Relaxed surfaces of Y2Si2O7 (P-1)

Miller indices refer to the conventional cell with roughly a = 6.6 Å, b = 6.6 Å, c = 12.0 Å, alpha = 94.5°, beta = 90.9°, gamma = 91.8°. A slab's termination, or an adsorbate's site, needn't be the most stable one. Unless it was free, the lattice is the bulk crystal's, which may come from another functional.

A (1-11) slab (84 O, 24 Si and 24 Y atoms), relaxed in r2SCAN+rVV10:
132
Lattice="9.193 0 0 3.8217 12.6743 0 0 0 28.7095" pbc="T T F"
O 4.501 10.344 7.227
O 3.384 7.946 7.832
O 6.026 8.204 7.884
Si 4.609 8.955 8.041
O 2.42 4.993 8.132
O 10.264 10.947 8.205
O 7.449 4.638 8.314
Y 7.522 6.818 8.339
Y 4.673 11.691 8.783
Si 3.635 4.395 8.865
O 8.588 8.836 8.943
O 9.198 2.626 8.988
O 4.896 5.358 9.06
Y 2.165 7.024 9.201
Si 7.831 3.428 9.288
Si 9.789 9.876 9.313
O 6.822 11.358 9.256
Y 6.244 0.045 9.39
O 6.587 2.418 9.685
O 9.255 6.398 9.671
O 4.666 9.581 9.683
O 3.545 3.143 9.793
O 12.184 12.564 9.881
O 11.024 9.045 10.009
O 1.806 0.619 10.329
O 6.495 7.05 10.351
O 4.43 0.714 10.458
Si 5.205 6.129 10.506
Y 6.919 9.388 10.466
O 9.261 10.893 10.497
Si 6.969 12.419 10.48
Y 1.369 2.697 10.63
O 8.266 4.149 10.808
O 3.793 6.901 10.841
Si 9.206 5.473 10.967
O 1.542 4.943 11.163
Si 8.366 0.013 11.5
Y 5.186 2.515 11.473
O 5.297 4.963 11.64
Y 3.24 9.113 11.721
O 6.949 11.492 11.826
O 6.794 0.135 11.863
O 9.008 1.505 11.986
O 8.483 8.984 12.086
O 3.816 11.444 12.099
O 8.562 6.246 12.284
O 10.799 7.47 12.414
O 5.433 9.19 12.524
O 3.021 2.954 12.559
Y 3.065 5.544 12.711
Y 9.113 11.253 12.712
Si 9.225 7.74 12.756
O 6.849 2.884 12.972
Si 8.348 2.333 13.243
O 4.632 1.137 13.415
O 9.318 3.633 13.509
Y 6.853 5.098 13.503
O 11.255 9.833 13.58
Y 5.54 11.256 13.636
O 3.857 7.546 13.659
Si 3.229 1.892 13.789
Si 5.332 8.209 13.846
O 6.523 7.155 13.991
O 1.989 0.915 14.129
O 4.691 4.916 14.156
O 9.139 7.897 14.359
O 7.621 11.133 14.35
O 8.247 1.44 14.554
O 1.756 5.441 14.58
O 10.237 11.875 14.719
Si 9.709 4.463 14.92
Si 11.427 10.821 14.863
Y 11.22 7.774 15.073
O 5.505 9.197 15.13
O 3.709 11.484 15.051
Y 6.085 1.258 15.206
O 3.62 2.723 15.2
O 8.306 5.219 15.294
Si 4.59 4.023 15.467
O 6.089 3.472 15.738
Y 0.679 0.812 15.999
Y 7.646 7.777 15.997
Si 7.535 11.291 15.953
O 9.917 3.402 16.15
O 11.327 9.84 16.186
O 5.961 11.561 16.296
O 4.376 0.11 16.425
O 3.751 7.586 16.61
O 8.277 10.046 16.624
O 3.93 4.85 16.724
O 6.144 6.221 16.847
O 9.811 7.538 16.884
Y 4.326 9.917 16.989
O 7.641 1.393 17.069
Y 7.752 3.841 17.237
Si 4.572 6.343 17.21
O 2.203 1.413 17.546
Si 3.732 0.883 17.742
O 4.671 2.207 17.901
O 3.774 12.129 17.869
Y 2.376 3.659 18.079
Si 7.733 0.227 18.204
Si 9.791 6.611 18.23
O 7.499 8.137 18.213
Y 9.841 9.642 18.244
O 8.508 5.641 18.252
O 1.939 5.736 18.38
O 10.265 11.981 18.358
O 5.735 9.985 18.7
O 4.576 6.466 18.829
O 9.393 3.213 18.917
O 6.351 3.938 19.025
O 2.9 9.45 19.026
O 7.505 12.633 19.039
Y 6.694 6.311 19.32
Si 5.107 2.928 19.422
Si 6.97 9.154 19.397
O 9.938 7.672 19.454
Y 5.401 12.006 19.508
O 8.042 0.998 19.65
O 3.74 3.729 19.721
Si 9.303 1.961 19.844
O 8.171 10.194 19.766
Y 2.894 7.34 19.926
O 5.489 1.718 20.395
Y 9.237 12.212 20.37
O 6.496 8.083 20.505
O 1.325 1.363 20.577
Si 12.15 10.075 20.668
O 10.733 10.826 20.826
O 4.182 11.084 20.877
O 3.066 8.686 21.482

A (11-1) slab (84 O, 24 Si and 24 Y atoms), relaxed in r2SCAN+rVV10:
132
Lattice="9.4805 0 0 4.2389 12.5409 0 0 0 28.0573" pbc="T T F"
O 4.307 1.808 8.03
Y 10.316 6.167 7.971
O 2.883 6.805 8.044
O 1.942 0.366 8.096
O 9.117 11.719 8.082
Y 2.223 2.413 8.257
O 6.649 5.346 8.308
Y 9.275 9.692 8.29
O 9.965 4.116 8.41
O 8.483 7.331 8.42
O 11.366 9.835 8.457
O 8.864 0.202 8.632
O 5.14 10.46 8.6
Y 5.898 3.303 8.818
Si 4.784 0.516 8.943
O 5.903 7.933 8.935
Si 5.055 12.093 8.911
Si 7.027 6.716 9.028
O 3.534 4.028 9.08
O 6.215 1.126 9.436
Si 5.989 9.466 9.533
Si 2.908 7.071 9.629
O 7.556 9.872 9.597
Si 9.479 3.657 9.932
O 10.816 6.716 9.932
O 7.939 3.123 10.004
Si 11.602 9.813 10.045
O 0.994 2.387 10.177
O 3.914 0.265 10.338
O 3.15 8.53 10.311
Y 8.087 0.799 10.522
O 10.022 9.486 10.532
O 5.317 12.181 10.548
Si 3.855 4.452 10.611
O 3.895 6.145 10.596
O 7.189 6.54 10.676
O 5.388 3.95 10.798
O 12.174 11.039 10.936
O 9.488 4.792 11.087
O 5.6 9.478 11.121
Y 9.265 7.185 11.44
Y 8.329 10.791 11.445
Y 2.313 1.272 11.701
O 2.826 3.825 11.65
Y 5.391 7.479 12.017
Y 7.201 4.197 12.092
O 6.785 1.735 12.346
Y 4.482 11.004 12.39
O 9.482 0.779 12.513
O 8.144 8.771 12.543
O 11.125 6.871 12.724
O 6.76 11.693 12.859
O 4.175 1.501 12.968
O 5.464 5.532 12.967
O 9.911 11.82 12.971
Y 10.773 4.607 13.09
Si 5.682 0.992 13.228
O 8.397 5.942 13.203
O 3.772 8.55 13.226
O 10.731 9.368 13.327
O 8.8 3.331 13.354
Si 11.733 8.09 13.571
Si 9.477 1.904 13.687
O 1.605 2.304 13.685
Si 10.859 10.865 13.961
O 12.371 11.365 13.993
O 6.182 8.148 14.064
Si 7.693 8.649 14.097
O 3.229 4.669 14.372
Si 4.837 5.069 14.37
Si 6.819 11.423 14.486
O 5.514 3.641 14.704
O 7.822 10.145 14.73
Si 8.632 5.98 14.829
O 5.3 10.963 14.831
O 5.917 1.03 14.854
Y 3.541 2.366 14.968
O 8.85 1.441 15.09
O 10.139 5.471 15.089
O 8.642 7.693 15.086
O 11.793 7.821 15.198
O 3.189 0.101 15.333
O 4.832 6.193 15.544
O 10.408 10.742 15.514
O 7.528 5.237 15.712
Y 4.59 8.509 15.667
Y 7.112 2.775 15.966
Y 13.161 12.034 16.04
O 2.007 3.147 16.407
Y 2.52 5.7 16.357
Y 10.224 8.722 16.613
Y 9.288 12.329 16.617
O 3.472 10.035 16.936
O 4.826 2.18 16.97
O 6.379 8.474 17.121
O 8.926 3.022 17.259
O 7.124 0.432 17.381
Si 0.978 2.52 17.447
O 0.939 0.828 17.462
Y 6.227 6.173 17.535
O 3.756 7.332 17.509
O 8.531 10.027 17.525
O 10.4 6.707 17.719
O 5.922 10.984 17.746
O 3.84 4.585 17.881
Si 6.951 9.7 18.013
O 3.498 0.256 18.126
Si 4.835 3.316 18.125
O 6.374 3.849 18.053
Si 6.164 12.442 18.429
O 10.996 9.641 18.46
Si 12.564 10.047 18.524
O 8.099 5.846 18.622
Si 7.287 0.256 19.029
O 1.299 2.944 18.977
Si 9.53 6.457 19.114
Si 4.017 7.42 19.146
O 12.649 11.58 19.123
Y 8.416 3.669 19.239
O 5.45 6.77 19.425
O 3.933 9.053 19.457
O 4.349 2.857 19.647
O 7.186 9.678 19.6
O 10.069 12.182 19.637
O 7.664 1.626 19.75
Y 2.61 4.559 19.801
Y 9.277 9.821 19.768
O 1.951 0.167 20.014
O 10.006 5.164 20.028
O 2.891 6.606 19.961
O 9.436 7.794 19.975
Y 3.998 0.805 20.087

A (10-1) slab (56 O, 16 Si and 16 Y atoms), relaxed in r2SCAN+rVV10 with the first 38 atoms held:
88
Lattice="6.6162 0 0 -1.127 13.5454 0 0 0 28.158" pbc="T T F"
O 1.156 12.693 11.652
O 0.641 3.399 12.16
O 2.21 7.542 12.346
O 5.567 11.615 12.267
Y 5.304 2.148 12.444
Si 1.325 6.157 12.439
O 0.511 0.767 12.505
O 3.046 2.409 12.505
Si 1.725 9.118 12.563
Y 5.237 9.432 12.585
O 3.025 10.063 12.576
Y 4.712 5.785 12.69
Si -0.068 12.818 12.751
O 2.462 5.04 12.875
Si 1.95 3.413 13.13
O 0.134 6.322 13.483
O 3.573 13.498 13.461
O 4.909 3.964 13.872
O 0.766 9.199 13.882
O 4.52 7.448 14.276
O 0.378 12.683 14.286
O 1.714 3.149 14.697
O 5.153 10.325 14.675
Si 3.337 13.234 15.028
O 2.824 11.607 15.283
Si 5.354 3.828 15.407
Y 0.575 10.862 15.468
O 2.261 6.584 15.582
Y 0.05 7.215 15.573
Si 3.561 7.529 15.595
O 3.368 0.692 15.653
Y 1.109 0.953 15.714
O 5.902 2.334 15.653
Si 3.961 10.489 15.719
O 3.077 9.104 15.812
O -0.28 5.031 15.891
O 4.645 13.247 15.998
O 4.13 3.953 16.506
O 4.933 10.502 8.18
O 4.411 0.934 8.334
O 5.124 4.186 8.609
O -0.574 7.377 8.951
O 3.511 8.354 9.085
Si 3.716 10.042 9.11
O 2.153 10.491 9.229
Si 5.415 0.777 9.497
O 2.547 3.531 9.733
Si 3.953 4.345 9.678
O 3.581 5.999 9.689
Si 4.632 7.295 9.715
Y -0.263 11.203 9.716
Y 0.253 4.01 9.844
Y 1.347 7.809 9.765
O 0.044 1.848 9.87
O 5.047 12.889 9.855
O 4.492 10.261 10.561
Y 2.162 1.389 10.798
O 4.423 0.841 10.892
O 0.824 5.972 10.912
O 4.835 4.151 11.097
O 4.893 7.55 11.306
O 0.672 9.323 11.291
Y 3.452 12.209 11.587
Y 1.835 4.438 16.571
O 4.615 7.324 16.867
O 0.393 9.097 16.852
O 0.451 12.496 17.061
O 4.463 10.675 17.246
O 1.991 2.26 17.266
Y 4.251 1.712 17.36
O 0.794 6.386 17.597
O 6.37 1.253 18.288
O 0.24 3.758 18.303
Y 5.034 12.637 18.314
Y 5.55 5.443 18.442
Y 3.939 8.837 18.393
Si 0.654 9.351 18.443
O 2.74 13.116 18.425
O 1.705 10.647 18.469
Si 1.334 12.302 18.48
Si 0.998 2.324 18.661
O 3.133 6.156 18.929
Si 1.57 6.605 19.048
O 1.775 8.293 19.073
O -0.756 9.27 19.207
O 0.163 12.46 19.549
O 2.003 2.167 19.824
O 0.353 6.145 19.978

A (01-1) slab (56 O, 16 Si and 16 Y atoms), relaxed in r2SCAN+rVV10 with the first 38 atoms held:
88
Lattice="6.5895 0 0 0.3835 13.2324 0 0 0 26.3624" pbc="T T F"
O 4.477 9.058 10.802
O 4.555 13.083 11.011
O 0.285 3.797 11.122
O 2.8 5.267 11.537
O 5.187 6.214 11.513
Y 2.351 9.756 11.499
Y 0.863 6.397 11.584
Si 5.753 9.611 11.601
Si 5.643 2.905 11.718
Y 6.532 12.527 11.912
O 2.233 12.199 11.987
O 6.716 8.424 12.158
Si 3.498 13.161 12.226
O 2.589 1.56 12.417
Si 4.153 5.403 12.412
O 6.059 1.594 12.549
O 4.695 3.872 12.683
O 2.629 7.795 12.74
O 5.25 10.677 12.699
O 4.32 12.989 13.622
O 1.871 3.68 13.68
O 1.699 10.107 13.663
O 0.506 5.958 13.813
O 3.976 5.992 13.946
Si 2.413 2.149 13.95
Si 3.451 7.624 14.136
O 6.822 12.361 14.205
O 4.716 8.585 14.375
Y 0.418 8.258 14.451
Si 0.923 4.647 14.644
Y 5.702 1.155 14.778
O 1.378 1.338 14.85
O 3.766 2.285 14.825
Si 1.196 11.174 14.761
Y 4.598 11.029 14.863
O 6.281 3.755 15.241
O 2.394 7.701 15.351
O 2.472 11.726 15.561
O 4.16 4.192 7.083
O 1.544 12.726 7.576
O 2.507 6.429 7.88
O 0.959 8.772 7.922
Si 3.033 4.833 8.025
O 6.335 1.794 8.193
O 4.412 8.812 8.176
O 1.701 4.029 8.537
Y 0.746 10.897 8.458
O 5.087 11.434 8.541
Si 0.904 0.682 8.633
Y 5.947 3.964 8.618
Si 1.322 7.395 8.631
Si 4.146 10.18 8.871
Y 4.494 0.579 9.052
O 6.621 6.447 9.099
O 2.299 1.324 9.229
O 3.998 4.913 9.38
O 2.739 10.635 9.45
Y 4.333 7.1 9.593
O 0.388 13.136 9.8
O 2.094 7.722 10.073
O 4.726 2.531 10.373
Y 2.491 3.25 10.56
O 6.825 10.469 10.686
O 6.714 10.315 15.677
Y 4.075 4.302 15.803
O 1.839 5.021 15.99
O 4.855 13.062 16.289
O 6.561 7.648 16.562
Y 2.233 0.452 16.769
O 4.21 10.149 16.913
O 2.568 2.639 16.982
O 4.267 6.228 17.134
O 6.534 1.105 17.263
Y 2.072 6.973 17.31
Si 2.803 10.604 17.491
Si 5.244 0.157 17.731
Y 0.619 3.588 17.745
Si 5.662 6.87 17.729
O 4.864 3.523 17.825
O 1.862 9.35 17.822
Y 6.203 9.887 17.904
O 0.23 5.758 18.169
O 2.537 11.972 18.187
Si 3.533 2.719 18.338
O 5.991 12.012 18.44
O 4.059 1.123 18.483
O 5.406 8.059 18.787
O 2.406 3.36 19.279

A (211) slab (112 O, 32 Si and 32 Y atoms), relaxed in r2SCAN+rVV10 with the first 72 atoms held:
176
Lattice="14.1315 0 0 7.0717 13.1863 0 0 0 26.3753" pbc="T T F"
O 15.639 10.609 11.1
O 16.874 5.887 11.163
Si 8.918 12.287 11.213
O 13.75 1.751 11.296
O 10.056 6.445 11.324
Y 10.668 8.762 11.276
O 7.455 6.279 11.406
Si 15.933 12.213 11.355
Y 4.679 4.956 11.529
Y 12.388 5.526 11.54
O 4.144 1.945 11.644
O 14.406 6.599 11.635
Si 9.945 2.819 11.699
Y 14.085 8.961 11.671
Si 14.821 2.805 11.882
O 6.491 3.678 11.937
Y 17.752 9.849 11.91
O 17.431 12.211 11.946
Y 12.378 0.097 12.041
Y 5.955 0.667 12.052
Si 15.905 6.597 12.226
O 10.252 12.531 12.175
O 11.016 3.873 12.285
Y 7.038 10.048 12.304
O 7.651 12.365 12.257
Si 8.788 6.523 12.368
O 14.964 12.923 12.417
O 16.198 8.201 12.48
O 14.107 4.057 12.593
O 12.237 7.958 12.644
O 8.818 8.085 12.844
O 5.389 8.535 12.832
O 8.859 2.499 12.869
O 1.723 1.999 13.003
Si 3.334 2.364 12.98
O 10.513 10.062 13.136
O 3.663 3.9 13.239
Si 10.842 11.598 13.396
O 12.453 11.963 13.373
O 8.787 5.427 13.544
O 5.358 5.877 13.531
O 19.449 11.463 13.506
O 16.071 6.004 13.732
O 14.201 9.905 13.782
O 12.109 5.761 13.895
O 13.344 1.039 13.958
Si 5.388 7.439 14.007
O 6.525 1.597 14.118
Y 7.138 3.914 14.071
Si 12.403 7.365 14.149
O 17.292 10.089 14.091
O 3.924 1.431 14.201
Y 1.149 0.108 14.324
Y 8.858 0.679 14.334
O 10.876 1.751 14.429
O 7.685 10.284 14.439
Y 10.555 4.113 14.466
Si 13.487 11.157 14.493
Y 14.222 5.001 14.704
O 13.901 7.363 14.741
Si 18.362 11.144 14.676
O 10.032 12.017 14.731
Y 15.919 8.436 14.836
Y 9.497 9.006 14.846
Si 12.375 1.749 15.02
O 6.721 7.683 14.969
Y 3.508 5.2 15.099
O 4.12 7.517 15.052
O 14.557 12.211 15.079
Si 5.258 1.675 15.163
O 11.434 8.075 15.212
O 12.668 3.353 15.275
O 5.544 4.672 7.071
O 8.957 1.349 7.772
O 12.656 8.403 7.813
O 11.513 10.911 7.984
O 12.219 2.31 8.152
O 5.404 2.139 8.29
O 1.819 2.699 8.252
Si 5.482 3.808 8.326
O 10.834 4.716 8.434
O 6.64 11.087 8.391
O 14.024 11.521 8.437
Y 7.168 0.701 8.482
O 14.353 6.226 8.466
O 17.466 6.72 8.45
Si 11.582 9.359 8.529
Si 12.035 3.766 8.731
O 5.761 8.281 8.737
O 18.037 11.537 8.671
Y 7.909 9.476 8.788
Y 10.563 0.673 8.884
O 7.831 7.035 8.906
Si 13.605 7.544 8.938
Y 16.024 10.385 8.936
Y 16.178 5.059 9.046
O 10.152 8.799 8.956
Si 12.573 11.474 9.144
Y 14.3 1.678 9.207
Si 4.297 7.715 9.214
O 6.897 4.117 9.34
Si 19.555 11.542 9.329
Y 9.054 5.461 9.383
Y 3.421 1.885 9.452
O 4.241 4.043 9.476
O 14.655 8.699 9.469
O 19.763 13.15 9.68
O 15.867 12.749 9.831
O 13.07 4.117 9.851
O 17.563 8.955 9.853
O 12.327 12.834 9.947
O 1.85 0.236 10.051
Si 6.723 7.317 10.106
O 12.439 7.383 10.112
O 12.284 10.061 10.069
O 5.171 6.826 10.444
O 7.136 1.662 10.472
Si 7.319 3.23 10.646
O 8.941 3.61 10.617
O 15.833 3.187 10.691
O 7.319 8.71 10.679
O 8.919 10.728 10.708
O 19.591 10.873 10.842
O 10.686 1.612 10.943
O 17.621 12.351 15.432
O 8.717 3.089 15.533
O 5.257 3.234 15.668
O 6.857 5.252 15.696
Si 6.857 10.732 15.729
O 12.475 10.775 15.685
O 19.367 10.352 15.758
O 9.005 7.136 15.932
O 7.04 12.3 15.903
O 5.254 0.54 16.324
O 16.023 3.901 16.307
Si 7.453 6.645 16.27
O 15.868 6.58 16.263
O 1.849 1.128 16.428
O 12.44 1.213 16.545
O 10.745 5.007 16.522
O 15.238 9.845 16.525
O 8.544 0.812 16.696
O 13.652 5.263 16.907
O 9.935 9.92 16.899
Y 10.755 12.077 16.923
Si 8.753 2.421 17.046
Y 5.122 8.501 16.992
O 7.279 9.845 17.036
Si 1.602 2.489 17.232
Si 9.879 6.247 17.161
Y 14.007 12.284 17.169
Y 12.129 8.903 17.329
Y 12.284 3.577 17.439
O 4.024 5.163 17.419
Si 14.703 6.418 17.437
Y 10.673 0.103 17.491
O 6.345 6.927 17.469
Y 6.267 4.487 17.588
O 8.415 5.681 17.638
Si 16.273 10.196 17.644
O 10.27 2.425 17.704
Si 2.594 4.603 17.846
Y 14.067 0.075 17.894
O 14.283 2.441 17.939
O 10.842 7.242 17.925
O 13.954 7.736 17.909
O 17.474 9.246 17.942
O 7.536 2.875 17.984
Si 8.694 10.154 18.049
O 12.357 11.263 18.124
O 8.772 11.823 18.085
O 16.088 11.652 18.223
O 2.663 3.052 18.391
O 15.652 5.559 18.562
O 19.35 12.613 18.603
O 8.632 9.29 19.305
